Relaxed structures: F-43m GaAs(111)B on P63/mmc BaAgP(0001)

8 cells of GaAs(111)B on 6 of BaAgP(0001), with [10-1] along [1-100]; the film is strained by −2.8% and −2.8% in the plane and +1.4% along its normal. The learned potential PET-MAD placed the film on the substrate, for up to three pairs of terminations. DFT then relaxed up to 6 Å on each side of the interface, with the rest of the substrate held and the rest of the film rigid, and the same atoms of each slab alone.

The strained slab of F-43m GaAs(111)B alone (56 As and 56 Ga atoms), relaxed in r2SCAN+rVV10:
112
Lattice="0 7.7661 0 -13.4512 0 0 0 0 34.56" pbc="T T F"
Ga -8.754 0.273 6.673
Ga -2.029 4.156 6.673
As -13.256 0.271 7.652
As -6.531 4.154 7.652
As -6.629 0.27 7.966
As -9.835 2.111 7.959
As -3.109 2.313 7.956
As -13.354 4.153 7.967
As -3.11 5.994 7.96
As -9.834 6.196 7.956
Ga -4.277 0.272 8.488
Ga -11.002 4.154 8.488
Ga -11.18 0.269 8.85
Ga -4.454 4.152 8.85
Ga -0.841 2.07 8.852
Ga -7.566 2.354 8.852
Ga -7.567 5.952 8.852
Ga -0.84 6.238 8.853
As -4.282 0.271 11.08
As -11.007 4.154 11.08
As -11.013 0.271 11.266
As -7.645 2.216 11.27
As -0.919 2.209 11.269
As -4.288 4.154 11.266
As -7.645 6.092 11.269
As -0.919 6.099 11.27
Ga -8.768 0.271 12.085
Ga -2.042 0.271 12.085
Ga -12.13 2.212 12.085
Ga -5.405 2.212 12.085
Ga -8.768 4.154 12.085
Ga -2.042 4.154 12.085
Ga -12.13 6.096 12.085
Ga -5.405 6.096 12.085
As -8.768 0.27 14.53
As -2.043 0.27 14.53
As -12.131 2.212 14.53
As -5.405 2.212 14.53
As -8.768 4.153 14.53
As -2.043 4.153 14.53
As -12.131 6.095 14.53
As -5.405 6.095 14.53
Ga -13.252 0.271 15.391
Ga -6.526 0.271 15.391
Ga -9.889 2.212 15.391
Ga -3.163 2.212 15.391
Ga -13.252 4.154 15.391
Ga -6.526 4.154 15.391
Ga -9.889 6.096 15.391
Ga -3.163 6.096 15.391
As -13.252 0.27 17.837
As -6.526 0.27 17.837
As -9.889 2.212 17.837
As -3.164 2.212 17.837
As -13.252 4.153 17.837
As -6.526 4.153 17.837
As -9.889 6.095 17.837
As -3.164 6.095 17.837
Ga -11.01 0.271 18.698
Ga -4.284 0.271 18.698
Ga -7.647 2.212 18.698
Ga -0.921 2.212 18.698
Ga -11.01 4.154 18.698
Ga -4.284 4.154 18.698
Ga -7.647 6.096 18.698
Ga -0.921 6.096 18.698
As -11.01 0.27 21.143
As -4.285 0.27 21.143
As -7.647 2.212 21.143
As -0.922 2.212 21.143
As -11.01 4.153 21.143
As -4.285 4.153 21.143
As -7.647 6.095 21.143
As -0.922 6.095 21.143
Ga -8.768 0.271 22.005
Ga -2.042 0.271 22.005
Ga -12.13 2.212 22.005
Ga -5.405 2.212 22.005
Ga -8.768 4.154 22.005
Ga -2.042 4.154 22.005
Ga -12.13 6.096 22.005
Ga -5.405 6.096 22.005
As -2.049 0.268 24.432
As -12.121 2.22 24.431
As -5.397 2.201 24.431
As -8.774 4.151 24.432
As -12.123 6.084 24.431
As -5.396 6.103 24.431
As -8.767 0.268 24.461
As -2.041 4.151 24.461
Ga -13.247 0.27 25.259
Ga -6.513 0.269 25.349
Ga -13.239 4.152 25.349
Ga -6.522 4.153 25.259
Ga -9.891 2.22 25.352
Ga -3.166 2.2 25.352
Ga -9.891 6.084 25.352
Ga -3.165 6.103 25.352
As -13.253 0.266 27.75
As -6.188 0.261 27.823
As -3.337 1.912 27.825
As -10.057 2.498 27.828
As -12.914 4.144 27.823
As -6.528 4.149 27.75
As -10.063 5.795 27.825
As -3.332 6.381 27.828
Ga -10.835 0.263 27.919
Ga -7.733 2.052 27.917
Ga -1.014 2.357 27.918
Ga -4.109 4.146 27.919
Ga -1.007 5.935 27.917
Ga -7.74 6.24 27.918

The interface (30 Ag, 56 As, 30 Ba, 56 Ga and 30 P atoms), relaxed in r2SCAN+rVV10:
202
Lattice="0 7.7661 0 -13.4512 0 0 0 0 60.48" pbc="T T F"
Ba -8.97 0.079 6.858
Ba -4.486 0.079 6.858
Ba -0.002 0.079 6.858
Ag -8.97 5.013 8.501
Ag -4.486 5.013 8.501
Ag -0.002 5.013 8.501
P -11.21 6.474 8.551
P -6.726 6.474 8.551
P -2.243 6.474 8.551
Ag -11.209 1.42 8.759
Ag -6.725 1.42 8.759
Ag -2.241 1.42 8.759
P -8.968 2.541 8.9
P -4.484 2.541 8.9
P -0.001 2.541 8.9
Ba -11.211 3.928 10.892
Ba -6.728 3.928 10.892
Ba -2.244 3.928 10.892
Ba -8.97 7.725 10.92
Ba -4.487 7.725 10.92
Ba -0.003 7.725 10.92
P -11.209 1.294 13.125
P -6.726 1.294 13.125
P -2.242 1.294 13.125
Ag -8.967 2.589 13.125
Ag -4.484 2.589 13.125
Ag 0 2.589 13.125
P -8.967 5.177 13.125
P -4.484 5.177 13.125
P 0 5.177 13.125
Ag -11.209 6.472 13.125
Ag -6.726 6.472 13.125
Ag -2.242 6.472 13.125
Ba -8.967 0 15.341
Ba -4.484 0 15.341
Ba 0 0 15.341
Ba -11.209 3.883 15.341
Ba -6.726 3.883 15.341
Ba -2.242 3.883 15.341
Ag -11.209 1.294 17.558
Ag -6.726 1.294 17.558
Ag -2.242 1.294 17.558
P -8.967 2.589 17.558
P -4.484 2.589 17.558
P 0 2.589 17.558
Ag -8.967 5.177 17.558
Ag -4.484 5.177 17.558
Ag 0 5.177 17.558
P -11.209 6.472 17.558
P -6.726 6.472 17.558
P -2.242 6.472 17.558
Ba -8.967 0 19.774
Ba -4.484 0 19.774
Ba 0 0 19.774
Ba -11.209 3.883 19.774
Ba -6.726 3.883 19.774
Ba -2.242 3.883 19.774
P -11.209 1.294 21.99
P -6.726 1.294 21.99
P -2.242 1.294 21.99
Ag -8.967 2.589 21.99
Ag -4.484 2.589 21.99
Ag 0 2.589 21.99
P -8.967 5.177 21.99
P -4.484 5.177 21.99
P 0 5.177 21.99
Ag -11.209 6.472 21.99
Ag -6.726 6.472 21.99
Ag -2.242 6.472 21.99
Ba -11.233 3.849 24.233
Ba -6.713 3.85 24.217
Ba -8.975 0.067 24.26
Ba -4.465 0.051 24.284
Ba -0.018 0.05 24.293
Ba -2.238 3.846 24.257
P -11.23 6.469 26.207
P -6.715 6.463 26.189
P -2.245 6.44 26.309
P -8.97 2.629 26.444
Ag -8.98 5.254 26.357
P -4.468 2.632 26.491
P -0.026 2.64 26.522
Ag -4.458 5.226 26.454
Ag -0.026 5.229 26.486
Ag -11.226 1.196 26.648
Ag -6.718 1.188 26.621
Ag -2.24 1.164 26.701
Ba -11.16 4.043 28.539
Ba -6.768 4.037 28.465
Ba -2.269 3.842 28.721
As -2.172 0.475 30.753
As -12.379 2.104 30.91
As -12.664 5.932 30.903
As -5.596 6.293 30.864
As -5.199 2.712 31.012
As -8.89 4.21 31.065
Ga -0.057 0.21 31.898
Ga -6.031 0.649 31.929
Ga -2.879 2.514 32.008
Ga -0.303 3.919 31.967
Ga -10.558 5.688 32.03
Ga -3.482 6.68 31.969
Ga -10.386 2.603 32.089
Ga -6.603 4.418 32.083
As -6.696 0.447 34.302
As -0.015 0.346 34.355
As -10.065 2.276 34.449
As -3.295 2.334 34.414
As -0.004 4.202 34.398
As -10.09 6.225 34.362
As -3.316 6.212 34.358
As -6.686 4.315 34.471
Ga -4.451 0.392 35.247
Ga -7.821 6.263 35.233
Ga -11.265 0.356 35.265
Ga -1.085 2.28 35.306
Ga -7.799 2.356 35.263
Ga -11.208 4.257 35.256
Ga -4.426 4.27 35.262
Ga -1.078 6.175 35.26
As -11.192 0.381 37.703
As -4.466 0.381 37.703
As -7.829 2.322 37.703
As -1.103 2.322 37.703
As -11.192 4.264 37.703
As -4.466 4.264 37.703
As -7.829 6.205 37.703
As -1.103 6.205 37.703
Ga -8.949 0.382 38.565
Ga -2.224 0.382 38.565
Ga -12.312 2.323 38.565
Ga -5.586 2.323 38.565
Ga -8.949 4.265 38.565
Ga -2.224 4.265 38.565
Ga -12.312 6.206 38.565
Ga -5.586 6.206 38.565
As -8.95 0.381 41.01
As -2.224 0.381 41.01
As -12.313 2.322 41.01
As -5.587 2.322 41.01
As -8.95 4.264 41.01
As -2.224 4.264 41.01
As -12.313 6.205 41.01
As -5.587 6.205 41.01
Ga -13.433 0.382 41.871
Ga -6.707 0.382 41.871
Ga -10.07 2.323 41.871
Ga -3.345 2.323 41.871
Ga -13.433 4.265 41.871
Ga -6.707 4.265 41.871
Ga -10.07 6.206 41.871
Ga -3.345 6.206 41.871
As -13.434 0.381 44.317
As -6.708 0.381 44.317
As -10.071 2.322 44.317
As -3.345 2.322 44.317
As -13.434 4.264 44.317
As -6.708 4.264 44.317
As -10.071 6.205 44.317
As -3.345 6.205 44.317
Ga -11.191 0.382 45.178
Ga -4.465 0.382 45.178
Ga -7.828 2.323 45.178
Ga -1.103 2.323 45.178
Ga -11.191 4.265 45.178
Ga -4.465 4.265 45.178
Ga -7.828 6.206 45.178
Ga -1.103 6.206 45.178
As -11.192 0.381 47.623
As -4.466 0.381 47.623
As -7.829 2.322 47.623
As -1.103 2.322 47.623
As -11.192 4.264 47.623
As -4.466 4.264 47.623
As -7.829 6.205 47.623
As -1.103 6.205 47.623
Ga -8.953 0.388 48.416
Ga -2.227 0.375 48.414
Ga -12.304 2.323 48.415
Ga -8.953 4.258 48.414
Ga -2.228 4.271 48.416
Ga -5.579 6.206 48.415
Ga -5.587 2.323 48.706
Ga -12.313 6.206 48.706
As -8.92 0.326 50.825
As -2.198 0.425 50.823
As -12.373 2.319 50.823
As -2.195 4.209 50.825
As -8.923 4.308 50.823
As -5.647 6.202 50.823
Ga -10.074 2.316 51.142
Ga -3.348 6.199 51.142
As -5.593 2.321 51.48
As -12.319 6.204 51.48
Ga -0.103 0.583 52.049
Ga -3.116 2.317 52.043
Ga -6.828 4.466 52.049
Ga -9.842 6.201 52.043
Ga -6.824 0.177 52.05
Ga -0.099 4.06 52.05
As -1.109 2.318 53.649
As -7.835 6.201 53.649

The strained slab of F-43m GaAs(111)B alone (56 As and 56 Ga atoms), relaxed in r2SCAN+rVV10:
112
Lattice="0 7.7661 0 -13.4512 0 0 0 0 35.84" pbc="T T F"
As -2.136 0.401 6.565
As -12.351 2.257 6.56
As -5.626 2.427 6.562
As -8.862 4.284 6.565
As -5.625 6.14 6.56
As -12.352 6.31 6.562
Ga -13.435 0.401 7.702
Ga -6.234 0.4 7.672
Ga -3.578 1.938 7.683
Ga -10.303 2.747 7.683
Ga -12.96 4.283 7.673
Ga -6.709 4.284 7.702
Ga -10.303 5.821 7.683
Ga -3.577 6.63 7.683
As -13.434 0.402 10.116
As -6.745 0.402 10.069
As -10.049 2.307 10.075
As -3.324 2.379 10.075
As -6.708 4.285 10.116
As -0.019 4.284 10.069
As -3.324 6.19 10.075
As -10.05 6.262 10.075
Ga -4.464 0.402 10.916
Ga -11.189 4.284 10.916
Ga -11.212 0.402 10.956
Ga -1.091 2.328 10.954
Ga -7.817 2.358 10.955
Ga -4.486 4.285 10.956
Ga -7.817 6.211 10.954
Ga -1.091 6.241 10.955
As -11.19 0.403 13.388
As -4.465 0.403 13.388
As -7.828 2.345 13.388
As -1.102 2.345 13.388
As -11.19 4.287 13.388
As -4.465 4.287 13.388
As -7.828 6.228 13.388
As -1.102 6.228 13.388
Ga -8.948 0.404 14.249
Ga -2.222 0.404 14.249
Ga -12.311 2.346 14.249
Ga -5.585 2.346 14.249
Ga -8.948 4.287 14.249
Ga -2.222 4.287 14.249
Ga -12.311 6.229 14.249
Ga -5.585 6.229 14.249
As -8.948 0.403 16.694
As -2.223 0.403 16.694
As -12.311 2.345 16.694
As -5.586 2.345 16.694
As -8.948 4.287 16.694
As -2.223 4.287 16.694
As -12.311 6.228 16.694
As -5.586 6.228 16.694
Ga -13.432 0.404 17.555
Ga -6.706 0.404 17.555
Ga -10.069 2.346 17.555
Ga -3.343 2.346 17.555
Ga -13.432 4.287 17.555
Ga -6.706 4.287 17.555
Ga -10.069 6.229 17.555
Ga -3.343 6.229 17.555
As -13.432 0.403 20.001
As -6.707 0.403 20.001
As -10.069 2.345 20.001
As -3.344 2.345 20.001
As -13.432 4.287 20.001
As -6.707 4.287 20.001
As -10.069 6.228 20.001
As -3.344 6.228 20.001
Ga -11.19 0.404 20.862
Ga -4.464 0.404 20.862
Ga -7.827 2.346 20.862
Ga -1.101 2.346 20.862
Ga -11.19 4.287 20.862
Ga -4.464 4.287 20.862
Ga -7.827 6.229 20.862
Ga -1.101 6.229 20.862
As -11.19 0.403 23.308
As -4.465 0.403 23.308
As -7.828 2.345 23.308
As -1.102 2.345 23.308
As -11.19 4.287 23.308
As -4.465 4.287 23.308
As -7.828 6.228 23.308
As -1.102 6.228 23.308
Ga -8.952 0.41 24.1
Ga -2.226 0.398 24.098
Ga -12.303 2.346 24.099
Ga -8.951 4.28 24.098
Ga -2.226 4.294 24.1
Ga -5.577 6.229 24.099
Ga -5.586 2.346 24.391
Ga -12.312 6.229 24.391
As -8.919 0.349 26.509
As -2.196 0.447 26.507
As -12.371 2.341 26.507
As -2.193 4.232 26.509
As -8.922 4.33 26.507
As -5.646 6.224 26.507
Ga -10.072 2.338 26.827
Ga -3.347 6.221 26.827
As -5.592 2.343 27.164
As -12.318 6.226 27.164
Ga -6.823 0.199 27.735
Ga -0.102 0.606 27.733
Ga -3.115 2.34 27.727
Ga -0.098 4.082 27.735
Ga -6.827 4.489 27.733
Ga -9.841 6.223 27.727
As -1.108 2.34 29.333
As -7.833 6.223 29.333
